Relaxed structures from a DFT study of SiH2Cl2 adsorbed on amorphous Al2O3 with 7.2 F per nm²

They can include metastable forms and reference structures, such as a clean host or a free molecule. Learned potentials proposed many of the starting structures, and made any amorphous part.

A slab (Al36Cl2F8H8O53Si), relaxed in r2SCAN+rVV10 with the first 52 atoms held:
108
Lattice="10.3634 0 0 -0.0736 10.699 0 0 0 32" pbc="T T F"
H 0.559 4.656 5
H 9.607 0.713 5.199
H 5.632 10.403 5.731
O 0.467 5.129 5.829
O 9.748 10.666 5.761
H 9.216 6.821 6.071
O 5.081 10.394 6.52
H 5.85 3.325 6.611
H 1.074 0.032 6.696
O 8.667 6.339 6.703
O 9.895 2.857 6.856
O 7.309 9.059 6.923
O 7.394 1.112 7.008
O 5.21 2.731 7.013
O 2.407 3.369 7.13
Al 9.449 4.684 7.081
Al 1.776 5.05 7.104
O 2.843 6.349 7.106
Al 8.641 10.293 7.097
O 1.708 0.529 7.281
Al 1.059 2.227 7.485
Al 5.694 1.061 7.626
O 7.882 4.029 7.639
O 9.609 8.793 7.656
Al 8.473 2.212 7.85
Al 5.698 9.097 7.78
Al 8.071 7.673 7.858
O 3.776 9.044 8.201
Al 3.864 3.176 8.336
O 0.419 4.942 8.326
O 9.387 0.712 8.424
Al 3.141 7.388 8.432
O 4.031 1.361 8.509
O 6.329 7.542 8.528
Al 2.936 10.63 8.5
O 5.972 10.427 8.972
Al 6.879 4.149 9.114
O 0.801 2.328 9.245
O 5.134 4.168 9.174
Al 10.305 8.272 9.16
O 1.593 7.613 9.329
O 9.011 7.104 9.36
O 7.605 2.534 9.503
O 2.728 4.054 9.619
Al 0.226 0.58 9.739
O 4.096 6.629 9.674
Al 0.954 4.024 9.782
O 1.936 10.629 9.955
O 7.274 5.504 10.122
Al 5.875 6.843 10.183
O 9.971 9.604 10.252
Al 4.009 4.947 10.604
Al 8.877 5.945 10.706
Al 5.894 10.091 10.681
O 10.068 4.61 10.888
Al 8.134 1.838 11.042
Al 1.986 7.237 11.042
O 9.812 1.266 11.227
O 6.346 8.377 11.211
O 7.019 0.555 11.472
O 2.481 5.627 11.529
O 5.214 5.718 11.641
O 0.303 7.433 11.654
Al 2.602 10.424 11.686
O 4.463 10.543 11.662
Al 10.075 9.139 11.903
O 2.767 8.525 11.981
O 8.055 3.24 12.105
O 2.304 1.424 12.327
O 5.22 2.484 12.29
O 8.612 5.901 12.532
O 0.901 10.18 12.589
Al 0.456 1.202 12.748
Al 9.559 4.275 12.708
Al 5.749 0.686 12.94
F 0.436 3.007 12.915
O 8.842 8.511 12.948
Al 3.621 2.326 13.047
Al 7.056 8.487 12.956
Al 6.634 3.161 13.179
Al 2.265 5.221 13.269
Al 5.136 5.948 13.378
Al 9.97 6.959 13.352
O 0.554 5.434 13.475
O 3.229 3.878 13.576
Al 2.763 8.135 13.724
O 6.61 9.995 13.695
O 6.487 7.054 13.809
O 3.471 6.518 13.855
O 9.527 1.18 14.041
O 6.179 4.641 13.979
F 4.275 1.03 14.057
O 6.822 1.683 14.07
F 1.06 7.876 14.156
Al 7.672 5.633 14.286
O 8.729 4.09 14.392
Al 7.929 0.418 14.659
F 3.438 9.299 14.652
F 8.994 6.735 14.86
Al 9.426 2.637 15.145
F 0.53 2.957 15.832
F 8.271 9.918 15.755
F 8.296 1.798 16.126
H 6.34 8.391 16.325
Cl 7.01 5.637 16.722
Si 7.174 7.684 17.297
H 8.61 7.947 17.367
Cl 6.345 7.79 19.147

A slab (Al36Cl2F8H8O53Si), relaxed in r2SCAN+rVV10 with the first 52 atoms held:
108
Lattice="10.3634 0 0 -0.0736 10.699 0 0 0 32" pbc="T T F"
H 0.559 4.656 5
H 9.607 0.713 5.199
H 5.632 10.403 5.731
O 0.467 5.129 5.829
O 9.748 10.666 5.761
H 9.216 6.821 6.071
O 5.081 10.394 6.52
H 5.85 3.325 6.611
H 1.074 0.032 6.696
O 8.667 6.339 6.703
O 9.895 2.857 6.856
O 7.309 9.059 6.923
O 7.394 1.112 7.008
O 5.21 2.731 7.013
O 2.407 3.369 7.13
Al 9.449 4.684 7.081
Al 1.776 5.05 7.104
O 2.843 6.349 7.106
Al 8.641 10.293 7.097
O 1.708 0.529 7.281
Al 1.059 2.227 7.485
Al 5.694 1.061 7.626
O 7.882 4.029 7.639
O 9.609 8.793 7.656
Al 8.473 2.212 7.85
Al 5.698 9.097 7.78
Al 8.071 7.673 7.858
O 3.776 9.044 8.201
Al 3.864 3.176 8.336
O 0.419 4.942 8.326
O 9.387 0.712 8.424
Al 3.141 7.388 8.432
O 4.031 1.361 8.509
O 6.329 7.542 8.528
Al 2.936 10.63 8.5
O 5.972 10.427 8.972
Al 6.879 4.149 9.114
O 0.801 2.328 9.245
O 5.134 4.168 9.174
Al 10.305 8.272 9.16
O 1.593 7.613 9.329
O 9.011 7.104 9.36
O 7.605 2.534 9.503
O 2.728 4.054 9.619
Al 0.226 0.58 9.739
O 4.096 6.629 9.674
Al 0.954 4.024 9.782
O 1.936 10.629 9.955
O 7.274 5.504 10.122
Al 5.875 6.843 10.183
O 9.971 9.604 10.252
Al 4.009 4.947 10.604
Al 8.878 5.947 10.706
Al 5.895 10.089 10.684
O 10.067 4.609 10.885
Al 8.134 1.836 11.039
Al 1.981 7.239 11.04
O 9.813 1.266 11.226
O 6.343 8.373 11.214
O 7.021 0.555 11.471
O 2.475 5.629 11.521
O 5.214 5.709 11.646
O 0.298 7.43 11.654
Al 2.603 10.423 11.686
O 4.464 10.546 11.665
Al 10.071 9.136 11.904
O 2.762 8.528 11.975
O 8.056 3.238 12.101
O 2.307 1.422 12.33
O 5.237 2.479 12.299
O 8.61 5.898 12.53
O 0.898 10.179 12.587
Al 0.456 1.2 12.748
Al 9.562 4.273 12.701
Al 5.752 0.687 12.942
F 0.441 3.006 12.906
O 8.838 8.506 12.949
Al 3.628 2.327 13.038
Al 7.051 8.477 12.966
Al 6.651 3.156 13.191
Al 2.263 5.226 13.26
Al 5.125 5.939 13.383
Al 9.967 6.959 13.359
O 3.25 3.891 13.546
O 0.553 5.431 13.472
Al 2.754 8.143 13.719
O 6.607 9.993 13.683
O 3.462 6.527 13.844
O 6.483 7.039 13.811
O 9.527 1.18 14.042
O 6.175 4.633 14.003
F 4.28 1.047 14.068
O 6.831 1.678 14.089
F 1.054 7.876 14.155
Al 7.678 5.634 14.268
O 8.727 4.082 14.376
Al 7.935 0.39 14.646
F 3.413 9.328 14.632
F 8.99 6.718 14.862
Al 9.44 2.639 15.139
F 0.562 2.974 15.787
F 8.272 9.919 15.752
F 8.326 1.85 16.166
H 5.971 2.977 16.256
Cl 3.907 4.933 16.82
Cl 7.188 5.572 16.796
Si 5.727 4.105 17.159
H 5.882 3.81 18.59

A slab (Al36Cl2F8H8O53Si), relaxed in r2SCAN+rVV10 with the first 52 atoms held:
108
Lattice="10.3634 0 0 -0.0736 10.699 0 0 0 32" pbc="T T F"
H 0.559 4.656 5
H 9.607 0.713 5.199
H 5.632 10.403 5.731
O 0.467 5.129 5.829
O 9.748 10.666 5.761
H 9.216 6.821 6.071
O 5.081 10.394 6.52
H 5.85 3.325 6.611
H 1.074 0.032 6.696
O 8.667 6.339 6.703
O 9.895 2.857 6.856
O 7.309 9.059 6.923
O 7.394 1.112 7.008
O 5.21 2.731 7.013
O 2.407 3.369 7.13
Al 9.449 4.684 7.081
Al 1.776 5.05 7.104
O 2.843 6.349 7.106
Al 8.641 10.293 7.097
O 1.708 0.529 7.281
Al 1.059 2.227 7.485
Al 5.694 1.061 7.626
O 7.882 4.029 7.639
O 9.609 8.793 7.656
Al 8.473 2.212 7.85
Al 5.698 9.097 7.78
Al 8.071 7.673 7.858
O 3.776 9.044 8.201
Al 3.864 3.176 8.336
O 0.419 4.942 8.326
O 9.387 0.712 8.424
Al 3.141 7.388 8.432
O 4.031 1.361 8.509
O 6.329 7.542 8.528
Al 2.936 10.63 8.5
O 5.972 10.427 8.972
Al 6.879 4.149 9.114
O 0.801 2.328 9.245
O 5.134 4.168 9.174
Al 10.305 8.272 9.16
O 1.593 7.613 9.329
O 9.011 7.104 9.36
O 7.605 2.534 9.503
O 2.728 4.054 9.619
Al 0.226 0.58 9.739
O 4.096 6.629 9.674
Al 0.954 4.024 9.782
O 1.936 10.629 9.955
O 7.274 5.504 10.122
Al 5.875 6.843 10.183
O 9.971 9.604 10.252
Al 4.009 4.947 10.604
Al 8.877 5.948 10.707
Al 5.891 10.092 10.684
O 10.068 4.612 10.887
Al 8.132 1.84 11.041
Al 1.983 7.232 11.042
O 9.809 1.267 11.225
O 6.341 8.377 11.215
O 7.009 0.566 11.469
O 2.484 5.622 11.534
O 5.216 5.711 11.644
O 0.301 7.429 11.654
Al 2.599 10.426 11.687
O 4.458 10.55 11.662
Al 10.074 9.136 11.903
O 2.764 8.524 11.977
O 8.048 3.246 12.099
O 2.3 1.427 12.328
O 5.212 2.501 12.298
O 8.608 5.9 12.532
O 0.899 10.181 12.587
Al 0.45 1.203 12.749
Al 9.557 4.276 12.705
Al 5.742 0.693 12.939
F 0.434 3.01 12.907
O 8.839 8.508 12.945
Al 7.054 8.49 12.968
Al 3.611 2.332 13.052
Al 6.637 3.166 13.181
Al 2.261 5.219 13.275
Al 5.134 5.962 13.374
Al 9.965 6.961 13.36
O 0.55 5.433 13.475
O 3.215 3.873 13.616
Al 2.756 8.142 13.72
O 6.597 10.002 13.681
O 6.487 7.051 13.81
O 3.468 6.523 13.853
O 9.519 1.187 14.035
O 6.165 4.643 14.003
F 4.272 1.044 14.065
O 6.818 1.687 14.075
F 1.057 7.876 14.155
Al 7.677 5.641 14.285
O 8.718 4.085 14.381
F 3.422 9.32 14.635
Al 7.923 0.405 14.658
F 8.995 6.723 14.865
Al 9.421 2.636 15.142
F 8.28 9.896 15.717
F 0.53 2.967 15.817
F 8.292 1.81 16.134
H 4.345 5.076 16.156
H 5.78 3.041 16.305
Cl 7.117 5.598 16.755
Si 5.416 4.351 16.855
Cl 4.968 4.205 18.824
